Relaxed surfaces of TiNb2C2 (R-3m)

Miller indices refer to the conventional cell with roughly a = 3.1 Å, c = 22.2 Å. A slab's termination, or an adsorbate's site, needn't be the most stable one. Unless it was free, the lattice is the bulk crystal's, which may come from another functional.

A (0 1 -1 11) slab (14 C, 14 Nb and 7 Ti atoms), relaxed in r2SCAN:
35
Lattice="3.1244 0 0 1.5622 12.3837 0 0 0 26.2814" pbc="T T F"
Nb 3.124 3.082 7.51
C 1.562 4.445 7.788
Ti 3.124 5.877 8.409
C 1.562 7.405 8.743
Nb 1.562 0.79 9.072
Nb 3.124 8.745 9.254
C 3.124 2.209 9.419
Ti 1.562 3.714 9.941
C 3.124 5.207 10.398
Nb 1.562 10.982 10.625
Nb 1.562 6.633 10.851
C 1.562 0.054 11.024
Ti 3.124 1.542 11.531
C 1.562 3.017 12.011
Nb 3.124 8.842 12.245
Nb 3.124 4.453 12.417
C 1.562 10.284 12.655
Ti 3.124 11.761 13.141
C 3.124 0.853 13.627
Nb 1.562 6.684 13.865
Nb 1.562 2.296 14.037
C 3.124 8.12 14.27
Ti 1.562 9.595 14.751
C 3.124 11.084 15.257
Nb 3.124 4.505 15.43
Nb 3.124 0.155 15.657
C 1.562 5.931 15.884
Ti 3.124 7.424 16.34
C 1.562 8.929 16.863
Nb 1.562 2.393 17.028
Nb 3.124 10.347 17.21
C 3.124 3.732 17.539
Ti 1.562 5.26 17.873
C 3.124 6.692 18.493
Nb 1.562 8.055 18.771

A (01-12) slab (12 C, 12 Nb and 6 Ti atoms), relaxed in r2SCAN:
30
Lattice="3.1244 0 0 0 7.6274 0 0 0 30.2663" pbc="T T F"
Nb 0 1.464 7.67
C 1.562 0.142 7.961
Ti 0 6.421 8.696
C 1.562 4.961 9.089
Nb 0 3.652 9.665
Nb 1.562 0.949 10.103
C 0 7.171 10.664
Ti 1.562 5.759 11.231
C 0 4.277 11.73
Nb 1.562 2.907 12.328
Nb 0 0.287 12.687
C 1.562 6.519 13.258
Ti 0 5.074 13.815
C 1.562 3.621 14.377
Nb 0 2.259 14.974
Nb 1.562 7.237 15.292
C 0 5.875 15.89
Ti 1.562 4.422 16.452
C 0 2.976 17.009
Nb 1.562 1.581 17.579
Nb 0 6.588 17.938
C 1.562 5.218 18.536
Ti 0 3.736 19.035
C 1.562 2.325 19.603
Nb 0 0.919 20.163
Nb 1.562 5.843 20.601
C 0 4.534 21.178
Ti 1.562 3.074 21.571
C 0 1.726 22.305
Nb 1.562 0.404 22.596

A (0 1 -1 14) slab (16 C, 16 Nb and 8 Ti atoms), relaxed in r2SCAN:
40
Lattice="3.1244 0 0 0 14.6414 0 0 0 26.7875" pbc="T T F"
Nb 0 2.637 7.532
C 1.562 3.963 7.952
Ti 0 5.313 8.73
Nb 1.562 0.217 8.811
C 1.562 6.786 9.235
C 0 1.562 9.336
Nb 0 8.064 9.888
Ti 1.562 2.989 10.013
Nb 0 12.456 10.179
C 0 4.42 10.632
C 1.562 13.822 10.665
Nb 1.562 5.783 11.244
Ti 0 0.633 11.339
Nb 1.562 10.121 11.506
C 1.562 2.048 11.986
C 0 11.523 12.056
Nb 0 3.427 12.547
Ti 1.562 12.944 12.715
Nb 0 7.818 12.877
C 1.562 9.204 13.437
C 0 14.357 13.351
Nb 1.562 1.102 13.911
Ti 0 10.618 14.072
Nb 1.562 5.493 14.24
C 1.562 12.039 14.732
C 0 6.872 14.801
Nb 0 13.44 15.281
Ti 1.562 8.288 15.449
Nb 0 3.137 15.544
C 0 9.739 16.122
C 1.562 4.5 16.155
Nb 1.562 11.105 16.608
Ti 0 5.931 16.775
Nb 1.562 0.856 16.899
C 1.562 7.358 17.451
C 0 2.134 17.552
Nb 0 8.703 17.976
Ti 1.562 3.607 18.057
C 0 4.957 18.836
Nb 1.562 6.283 19.256

A (0 1 -1 17) slab (18 C, 18 Nb and 9 Ti atoms), relaxed in r2SCAN:
45
Lattice="3.1244 0 0 1.5622 17.0301 0 0 0 27.0631" pbc="T T F"
Nb 3.124 2.299 7.537
C 1.562 3.585 8.068
Nb 3.124 16.815 8.629
Ti 3.124 4.867 8.954
C 3.124 1.086 9.25
C 1.562 6.292 9.582
Nb 1.562 14.34 9.786
Ti 1.562 2.449 10.041
Nb 3.124 7.511 10.337
C 3.124 15.636 10.394
C 3.124 3.819 10.777
Nb 3.124 11.842 10.982
Ti 1.562 17.021 11.174
Nb 1.562 5.125 11.498
C 1.562 13.167 11.56
C 1.562 1.343 11.931
Nb 1.562 9.416 12.13
Ti 3.124 14.56 12.344
Nb 3.124 2.667 12.603
C 3.124 10.768 12.778
C 1.562 15.924 13.093
Nb 3.124 7.012 13.3
Ti 1.562 12.135 13.532
Nb 1.562 0.227 13.763
C 1.562 8.345 13.97
C 3.124 13.501 14.285
Nb 1.562 4.572 14.46
Ti 3.124 9.709 14.719
Nb 1.562 14.853 14.933
C 3.124 5.896 15.132
C 1.562 11.102 15.503
Nb 3.124 2.114 15.565
Ti 1.562 7.248 15.889
Nb 3.124 12.427 16.081
C 1.562 3.42 16.286
C 3.124 8.633 16.669
Nb 3.124 16.758 16.726
Ti 3.124 4.79 17.022
Nb 1.562 9.929 17.277
C 3.124 0.947 17.481
C 1.562 6.153 17.813
Ti 1.562 2.372 18.109
Nb 3.124 7.454 18.434
C 3.124 3.654 18.995
Nb 1.562 4.94 19.526

A (0 1 -1 23) slab (24 C, 24 Nb and 12 Ti atoms), relaxed in r2SCAN:
60
Lattice="3.1244 0 0 1.5622 22.0287 0 0 0 28.2164" pbc="T T F"
Nb 3.124 1.838 7.565
C 1.562 3.053 8.233
Nb 3.124 21.242 8.355
C 3.124 0.436 9.124
Nb 1.562 18.659 9.232
Ti 3.124 4.228 9.259
C 1.562 5.569 10.038
C 3.124 19.883 9.984
Ti 1.562 1.704 10.073
Nb 3.124 16.066 10.15
Nb 3.124 6.694 10.922
C 1.562 17.304 10.875
Ti 1.562 21.166 10.911
C 3.124 2.978 10.958
Nb 1.562 13.5 11.078
C 1.562 0.398 11.82
Nb 1.562 4.2 11.815
C 3.124 14.734 11.806
Ti 3.124 18.588 11.794
Nb 3.124 10.902 12.021
Nb 3.124 1.636 12.649
C 1.562 12.161 12.721
Ti 1.562 16.025 12.711
C 1.562 19.858 12.692
Nb 1.562 8.38 12.906
Nb 3.124 21.097 13.499
Ti 3.124 13.472 13.634
C 3.124 17.301 13.592
C 3.124 9.656 13.695
Nb 3.124 5.865 13.817
Nb 1.562 18.548 14.4
C 1.562 14.756 14.521
C 1.562 7.111 14.624
Ti 1.562 10.941 14.583
Nb 1.562 3.315 14.718
Nb 3.124 16.032 15.31
C 3.124 4.555 15.525
Ti 3.124 8.387 15.505
C 3.124 12.251 15.496
Nb 3.124 0.747 15.567
Nb 1.562 13.51 16.196
C 1.562 1.985 16.396
Ti 1.562 5.824 16.422
C 1.562 9.678 16.41
Nb 3.124 20.212 16.402
Nb 3.124 10.912 17.138
Ti 3.124 3.246 17.305
C 3.124 7.109 17.341
Nb 1.562 17.718 17.294
C 1.562 21.435 17.258
Ti 1.562 0.68 18.143
Nb 1.562 8.346 18.067
C 1.562 4.529 18.232
C 3.124 18.844 18.179
Nb 3.124 5.753 18.984
Ti 1.562 20.184 18.957
C 3.124 1.947 19.092
Nb 1.562 3.17 19.861
C 3.124 21.359 19.983
Nb 3.124 0.545 20.651

A (0 1 -1 20) slab (20 C, 20 Nb and 10 Ti atoms), relaxed in r2SCAN:
50
Lattice="3.1244 0 0 0 19.5019 0 0 0 27.2177" pbc="T T F"
Nb 0 2.025 7.542
C 1.562 3.275 8.151
Nb 1.562 18.954 8.479
Ti 0 4.501 9.114
C 0 0.712 9.181
Nb 0 16.416 9.495
C 1.562 5.883 9.827
Ti 1.562 2.023 10.051
C 1.562 17.677 10.171
Nb 1.562 13.889 10.531
Nb 0 7.05 10.659
C 0 3.342 10.87
Ti 0 19.008 11.035
C 0 15.152 11.204
Nb 0 11.335 11.576
Nb 1.562 4.6 11.669
C 1.562 0.804 11.873
Ti 1.562 16.482 12.056
C 1.562 12.622 12.228
Nb 0 2.084 12.624
Nb 1.562 8.847 12.567
C 0 17.793 12.886
Ti 0 13.968 13.083
C 0 10.155 13.298
Nb 0 6.368 13.583
Nb 1.562 19.08 13.635
C 1.562 15.293 13.92
Ti 1.562 11.48 14.135
C 1.562 7.654 14.332
Nb 1.562 3.862 14.593
Nb 0 16.601 14.651
C 0 12.826 14.99
Ti 0 8.966 15.161
C 0 5.142 15.345
Nb 0 1.346 15.548
Nb 1.562 14.112 15.642
C 1.562 10.296 16.014
Ti 1.562 6.44 16.183
C 1.562 2.604 16.348
Nb 1.562 18.397 16.559
Nb 0 11.559 16.687
C 0 7.771 17.047
Ti 0 3.923 17.167
C 0 0.063 17.39
Nb 1.562 9.032 17.723
C 1.562 5.234 18.037
Ti 1.562 1.445 18.103
Nb 0 6.494 18.738
C 0 2.671 19.067
Nb 1.562 3.921 19.676

A (1 1 -2 18) slab (22 C, 22 Nb and 11 Ti atoms), relaxed in r2SCAN:
55
Lattice="5.4117 0 0 1.8039 11.9491 0 0 0 24.5292" pbc="T T F"
C 5.201 0.571 7.531
Nb 4.56 6.583 7.516
C 5.294 8.443 7.462
Nb 0.784 2.363 7.645
Ti 6.151 10.427 7.594
C 2.779 7.156 8.312
C 4.523 11.153 8.449
Nb 3.508 1.206 8.515
Nb 1.87 5.228 8.48
Ti 3.671 9.144 8.542
Nb 4.551 3.953 9.331
C 5.474 5.955 9.298
Ti 6.378 7.974 9.323
C 1.795 9.944 9.315
Nb 2.705 11.888 9.272
Nb 1.796 2.76 10.326
C 2.711 4.725 10.293
Ti 3.65 6.745 10.377
C 4.518 8.737 10.394
Nb 5.429 10.7 10.415
C 5.399 3.509 11.249
Nb 4.499 1.53 11.281
Ti 0.909 5.525 11.296
C 1.828 7.523 11.329
Nb 2.692 9.492 11.293
Nb 1.785 0.323 12.244
C 2.701 2.284 12.24
Ti 3.608 4.291 12.265
C 4.515 6.298 12.289
Nb 5.43 8.259 12.285
C 5.388 1.059 13.2
Ti 0.895 3.057 13.233
Nb 2.716 7.052 13.248
Nb 6.328 11.039 13.236
C 1.817 5.073 13.281
Nb 3.59 9.831 14.115
C 4.502 11.794 14.136
Ti 3.566 1.837 14.152
C 4.504 3.857 14.237
Nb 5.42 5.822 14.203
Ti 0.838 0.608 15.207
C 1.741 2.627 15.231
Nb 2.664 4.629 15.198
C 1.813 10.587 15.214
Nb 6.314 8.643 15.257
Nb 5.346 3.354 16.049
Nb 3.707 7.376 16.015
Ti 5.348 11.387 15.987
C 4.497 9.378 16.08
C 4.436 1.426 16.217
Nb 1.02 6.219 16.884
Ti 2.868 10.104 16.936
Nb 2.656 1.999 17.013
C 2.014 8.011 16.998
C 1.922 0.139 17.067
